Relaxed structures from a DFT study of cyclo[CH2CH2CH2CHCH] adsorbed on Si-terminated C54-TiSi2(111)

They can include metastable forms and reference structures, such as a clean host or a free molecule. Learned potentials proposed many of the starting structures, and made any amorphous part.

A slab (C5H8Si48Ti24), relaxed in rev-vdW-DF2 with the first 30 atoms held:
85
Lattice="11.8869 0 0 -3.2621 11.4608 0 0 0 25" pbc="T T F"
Si 0.07 2.651 6
Si 6.014 2.651 6
Si 2.945 6.471 6
Si 8.889 6.471 6
Si -0.123 10.292 6
Si 5.82 10.292 6
Si 3.042 1.896 6.934
Si 8.986 1.896 6.934
Si -0.026 5.716 6.934
Si 5.917 5.716 6.934
Si 2.849 9.536 6.934
Si 8.792 9.536 6.934
Ti 5.072 0.384 7.256
Ti 11.016 0.384 7.256
Ti 2.004 4.204 7.256
Ti 7.947 4.204 7.256
Ti -1.065 8.024 7.256
Ti 4.879 8.024 7.256
Ti -0.968 3.448 8.19
Ti 4.975 3.448 8.19
Ti 1.907 7.269 8.19
Ti 7.85 7.269 8.19
Ti -1.162 11.089 8.19
Ti 4.782 11.089 8.19
Si 1.062 1.936 8.512
Si 7.005 1.936 8.512
Si 3.937 5.757 8.512
Si 9.88 5.757 8.512
Si 0.868 9.577 8.512
Si 6.812 9.577 8.512
Si 3.785 8.866 9.434
Si 3.988 1.211 9.454
Si 9.945 1.205 9.462
Si 0.925 5.026 9.457
Si 6.883 5.024 9.464
Si -2.15 8.835 9.481
Si 2.915 3.454 9.722
Si 8.875 3.452 9.74
Si -0.135 7.279 9.733
Si 5.79 7.258 9.742
Si 2.725 11.106 9.732
Si 8.67 11.089 9.742
Si -0.052 2.706 10.548
Si 5.894 2.694 10.541
Si 8.792 6.493 10.494
Si -0.241 10.342 10.546
Si 5.677 10.321 10.527
Si 2.81 6.543 10.598
Ti 1.989 1.183 11.131
Ti 7.939 1.188 11.122
Ti 4.867 5.01 11.086
Ti 1.804 8.845 11.107
Ti -1.052 5.021 11.164
Ti 7.704 8.764 11.2
Ti 4.687 8.13 11.825
Ti 10.877 0.447 11.906
Ti 4.917 0.457 11.898
Ti 1.875 4.257 11.893
Ti 7.792 4.284 11.89
Ti -1.156 8.062 11.913
Si 3.825 2.753 12.242
Si 9.753 2.763 12.257
Si 0.954 6.606 12.31
Si -2.33 10.363 12.252
Si 3.6 10.407 12.279
Si 6.393 6.386 12.794
Si 8.821 6.581 12.81
Si 0.203 2.614 12.912
Si 6.16 2.607 12.901
Si 0.016 10.241 12.908
Si 5.946 10.25 12.88
Si 3.327 6.137 13.044
C 5.751 6.36 14.655
C 4.188 6.337 14.775
H 3.733 8.481 14.86
H 6.147 5.398 15.026
H 6.47 8.415 14.961
H 3.88 5.454 15.365
C 3.824 7.62 15.549
C 6.226 7.521 15.564
H 7.139 7.257 16.119
H 2.864 7.53 16.078
C 5.029 7.835 16.473
H 5.07 8.85 16.898
H 4.988 7.119 17.311

A slab (C5H8Si48Ti24), relaxed in rev-vdW-DF2 with the first 30 atoms held:
85
Lattice="11.8869 0 0 -3.2621 11.4608 0 0 0 25" pbc="T T F"
Si 0.07 2.651 6
Si 6.014 2.651 6
Si 2.945 6.471 6
Si 8.889 6.471 6
Si -0.123 10.292 6
Si 5.82 10.292 6
Si 3.042 1.896 6.934
Si 8.986 1.896 6.934
Si -0.026 5.716 6.934
Si 5.917 5.716 6.934
Si 2.849 9.536 6.934
Si 8.792 9.536 6.934
Ti 5.072 0.384 7.256
Ti 11.016 0.384 7.256
Ti 2.004 4.204 7.256
Ti 7.947 4.204 7.256
Ti -1.065 8.024 7.256
Ti 4.879 8.024 7.256
Ti -0.968 3.448 8.19
Ti 4.975 3.448 8.19
Ti 1.907 7.269 8.19
Ti 7.85 7.269 8.19
Ti -1.162 11.089 8.19
Ti 4.782 11.089 8.19
Si 1.062 1.936 8.512
Si 7.005 1.936 8.512
Si 3.937 5.757 8.512
Si 9.88 5.757 8.512
Si 0.868 9.577 8.512
Si 6.812 9.577 8.512
Si 6.861 5.045 9.441
Si 3.988 1.205 9.451
Si 9.952 1.21 9.464
Si 0.922 5.021 9.466
Si -2.137 8.844 9.458
Si 3.795 8.853 9.452
Si 2.931 3.456 9.724
Si -0.147 7.269 9.73
Si 5.786 7.284 9.717
Si 2.713 11.097 9.716
Si 8.682 11.092 9.736
Si 8.838 3.446 9.754
Si -0.012 2.693 10.496
Si 2.815 6.526 10.541
Si 8.755 6.487 10.533
Si 5.709 10.328 10.538
Si 5.903 2.742 10.582
Si -0.254 10.342 10.552
Ti 7.933 1.173 11.078
Ti 4.855 5.03 11.094
Ti 1.792 8.823 11.121
Ti 7.749 8.817 11.124
Ti 2.011 1.198 11.154
Ti -1.088 4.965 11.168
Ti 4.935 0.418 11.901
Ti 10.876 0.446 11.893
Ti 1.906 4.263 11.89
Ti 7.769 4.294 11.93
Ti -1.19 8.091 11.89
Ti 4.724 8.088 11.889
Si 6.677 6.59 12.232
Si 3.635 10.374 12.219
Si 3.945 2.781 12.267
Si 0.746 6.555 12.254
Si -2.316 10.393 12.256
Si 9.615 2.665 12.53
Si 0.114 2.691 12.835
Si 6.302 2.311 12.919
Si 3.091 6.423 12.9
Si 9.016 6.49 12.882
Si 0.024 10.238 12.92
Si 5.971 10.234 12.897
H 7.016 4.499 14.117
C 8.761 3.137 14.28
C 7.243 3.419 14.259
H 9.284 4.032 14.655
H 9.331 1.045 14.812
C 8.937 1.955 15.291
H 7.061 0.848 15.389
H 5.653 2.825 15.704
C 6.743 2.973 15.656
C 7.546 1.693 15.908
H 9.674 2.256 16.051
H 7.01 3.754 16.39
H 7.601 1.434 16.975

A slab (C5H8Si48Ti24), relaxed in rev-vdW-DF2 with the first 30 atoms held:
85
Lattice="11.8869 0 0 -3.2621 11.4608 0 0 0 25" pbc="T T F"
Si 0.07 2.651 6
Si 6.014 2.651 6
Si 2.945 6.471 6
Si 8.889 6.471 6
Si -0.123 10.292 6
Si 5.82 10.292 6
Si 3.042 1.896 6.934
Si 8.986 1.896 6.934
Si -0.026 5.716 6.934
Si 5.917 5.716 6.934
Si 2.849 9.536 6.934
Si 8.792 9.536 6.934
Ti 5.072 0.384 7.256
Ti 11.016 0.384 7.256
Ti 2.004 4.204 7.256
Ti 7.947 4.204 7.256
Ti -1.065 8.024 7.256
Ti 4.879 8.024 7.256
Ti -0.968 3.448 8.19
Ti 4.975 3.448 8.19
Ti 1.907 7.269 8.19
Ti 7.85 7.269 8.19
Ti -1.162 11.089 8.19
Ti 4.782 11.089 8.19
Si 1.062 1.936 8.512
Si 7.005 1.936 8.512
Si 3.937 5.757 8.512
Si 9.88 5.757 8.512
Si 0.868 9.577 8.512
Si 6.812 9.577 8.512
Si 0.929 5.019 9.445
Si 3.79 8.858 9.444
Si 3.991 1.213 9.453
Si 9.943 1.201 9.46
Si 6.885 5.036 9.451
Si -2.135 8.842 9.466
Si 8.87 3.446 9.735
Si 2.917 3.454 9.719
Si -0.136 7.263 9.73
Si 5.776 7.279 9.749
Si 2.722 11.102 9.717
Si 8.675 11.088 9.731
Si 5.898 2.685 10.54
Si 5.7 10.331 10.524
Si -0.254 10.354 10.535
Si -0.059 2.693 10.55
Si 2.822 6.545 10.62
Si 8.79 6.526 10.551
Ti 1.77 8.844 11.047
Ti 1.986 1.183 11.124
Ti 7.94 1.176 11.128
Ti -1.048 5.011 11.137
Ti 4.877 4.996 11.09
Ti 7.744 8.824 11.154
Ti 4.923 0.446 11.887
Ti 10.896 0.441 11.896
Ti 1.858 4.24 11.882
Ti 7.819 4.251 11.899
Ti -1.146 8.055 11.911
Ti 4.667 8.01 12.034
Si 3.823 2.728 12.224
Si 6.728 6.54 12.185
Si -2.302 10.363 12.247
Si 3.606 10.387 12.215
Si 9.779 2.745 12.262
Si 0.965 6.595 12.257
Si 0.23 2.597 12.919
Si 6.152 2.603 12.906
Si 9.055 6.409 12.915
Si 0.04 10.224 12.892
Si 5.927 10.286 12.866
Si 3.378 5.901 13.147
H 5.019 7.947 14.069
C 4.012 7.46 14.239
H 2.4 8.963 14.474
C 4.089 6.088 14.906
H 5.08 5.623 14.985
C 3.034 8.291 15.071
H 1.376 6.902 15.255
H 3.628 8.927 15.754
C 2.218 7.262 15.87
C 3.197 6.107 16.138
H 2.685 5.148 16.314
H 1.792 7.688 16.789
H 3.81 6.321 17.032

A slab (C5H8Si48Ti24), relaxed in rev-vdW-DF2 with the first 30 atoms held:
85
Lattice="11.8869 0 0 -3.2621 11.4608 0 0 0 25" pbc="T T F"
Si 0.07 2.651 6
Si 6.014 2.651 6
Si 2.945 6.471 6
Si 8.889 6.471 6
Si -0.123 10.292 6
Si 5.82 10.292 6
Si 3.042 1.896 6.934
Si 8.986 1.896 6.934
Si -0.026 5.716 6.934
Si 5.917 5.716 6.934
Si 2.849 9.536 6.934
Si 8.792 9.536 6.934
Ti 5.072 0.384 7.256
Ti 11.016 0.384 7.256
Ti 2.004 4.204 7.256
Ti 7.947 4.204 7.256
Ti -1.065 8.024 7.256
Ti 4.879 8.024 7.256
Ti -0.968 3.448 8.19
Ti 4.975 3.448 8.19
Ti 1.907 7.269 8.19
Ti 7.85 7.269 8.19
Ti -1.162 11.089 8.19
Ti 4.782 11.089 8.19
Si 1.062 1.936 8.512
Si 7.005 1.936 8.512
Si 3.937 5.757 8.512
Si 9.88 5.757 8.512
Si 0.868 9.577 8.512
Si 6.812 9.577 8.512
Si 3.987 1.225 9.441
Si 9.933 1.201 9.467
Si 0.92 5.033 9.452
Si 6.875 5.024 9.458
Si -2.15 8.846 9.451
Si 3.814 8.851 9.464
Si 8.865 3.45 9.73
Si 2.911 3.464 9.717
Si -0.162 7.276 9.716
Si 5.807 7.272 9.736
Si 8.68 11.097 9.724
Si 2.7 11.087 9.752
Si -0.06 2.706 10.54
Si 5.882 2.669 10.534
Si 2.833 6.509 10.539
Si 5.739 10.332 10.496
Si 8.758 6.522 10.553
Si -0.236 10.382 10.581
Ti 1.979 1.211 11.092
Ti -1.082 5.003 11.121
Ti 4.875 4.998 11.123
Ti 1.793 8.814 11.077
Ti 7.924 1.142 11.171
Ti 7.761 8.839 11.155
Ti 10.917 0.444 11.889
Ti 4.895 0.475 11.927
Ti 1.849 4.268 11.889
Ti 7.822 4.271 11.89
Ti -1.201 8.06 11.902
Ti 4.74 8.088 11.894
Si 3.804 2.772 12.23
Si 0.761 6.554 12.219
Si 9.758 2.735 12.255
Si 6.697 6.574 12.256
Si -2.193 10.423 12.269
Si 3.47 10.299 12.537
Si 5.858 10.338 12.834
Si 0.216 2.604 12.9
Si 6.143 2.669 12.883
Si 3.097 6.418 12.898
Si 9.037 6.42 12.921
Si 0.16 9.962 12.919
H 4.149 0.693 14.109
C 2.607 10.768 14.277
C 1.091 11.071 14.259
H 6.415 0.174 14.692
H 2.335 8.661 14.78
C 2.694 9.587 15.264
H 3.725 9.403 15.602
H -0.303 9.943 15.585
C 0.535 10.654 15.669
H 3.411 0.072 16.205
C 1.737 10.006 16.388
H 1.434 9.159 17.022
H 2.233 10.747 17.033

A slab (C5H8Si48Ti24), relaxed in rev-vdW-DF2 with the first 30 atoms held:
85
Lattice="11.8869 0 0 -3.2621 11.4608 0 0 0 25" pbc="T T F"
Si 0.07 2.651 6
Si 6.014 2.651 6
Si 2.945 6.471 6
Si 8.889 6.471 6
Si -0.123 10.292 6
Si 5.82 10.292 6
Si 3.042 1.896 6.934
Si 8.986 1.896 6.934
Si -0.026 5.716 6.934
Si 5.917 5.716 6.934
Si 2.849 9.536 6.934
Si 8.792 9.536 6.934
Ti 5.072 0.384 7.256
Ti 11.016 0.384 7.256
Ti 2.004 4.204 7.256
Ti 7.947 4.204 7.256
Ti -1.065 8.024 7.256
Ti 4.879 8.024 7.256
Ti -0.968 3.448 8.19
Ti 4.975 3.448 8.19
Ti 1.907 7.269 8.19
Ti 7.85 7.269 8.19
Ti -1.162 11.089 8.19
Ti 4.782 11.089 8.19
Si 1.062 1.936 8.512
Si 7.005 1.936 8.512
Si 3.937 5.757 8.512
Si 9.88 5.757 8.512
Si 0.868 9.577 8.512
Si 6.812 9.577 8.512
Si 3.793 8.866 9.441
Si 3.988 1.213 9.452
Si 9.944 1.203 9.458
Si 0.919 5.026 9.451
Si 6.883 5.031 9.464
Si -2.147 8.842 9.466
Si 2.907 3.456 9.716
Si 8.875 3.452 9.736
Si -0.138 7.277 9.724
Si 2.718 11.105 9.717
Si 8.671 11.09 9.73
Si 5.77 7.266 9.754
Si 5.902 2.688 10.538
Si 8.806 6.513 10.496
Si -0.254 10.346 10.54
Si 5.687 10.308 10.533
Si -0.061 2.702 10.552
Si 2.835 6.562 10.581
Ti 1.985 1.183 11.121
Ti 7.943 1.177 11.124
Ti 4.864 4.993 11.078
Ti 1.786 8.851 11.094
Ti -1.058 5.019 11.154
Ti 7.731 8.785 11.168
Ti 4.917 0.448 11.889
Ti 10.89 0.45 11.89
Ti 1.866 4.239 11.9
Ti 7.807 4.267 11.893
Ti -1.164 8.084 11.889
Ti 4.7 8.115 11.93
Si 3.828 2.734 12.219
Si 3.608 10.411 12.231
Si 9.764 2.753 12.256
Si 0.875 6.601 12.267
Si -2.323 10.376 12.255
Si 6.546 6.486 12.529
Si 8.932 6.512 12.835
Si 0.217 2.598 12.92
Si 6.164 2.594 12.896
Si 3.231 6.133 12.918
Si 0.022 10.244 12.9
Si 5.947 10.312 12.882
H 3.945 8.324 14.111
C 5.688 6.961 14.278
C 4.171 7.244 14.256
H 6.212 7.855 14.653
H 6.253 4.867 14.81
C 5.862 5.778 15.289
H 3.983 4.676 15.388
H 2.58 6.656 15.7
C 3.67 6.802 15.652
C 4.47 5.521 15.906
H 6.599 6.079 16.049
H 3.937 7.583 16.385
H 4.524 5.263 16.973
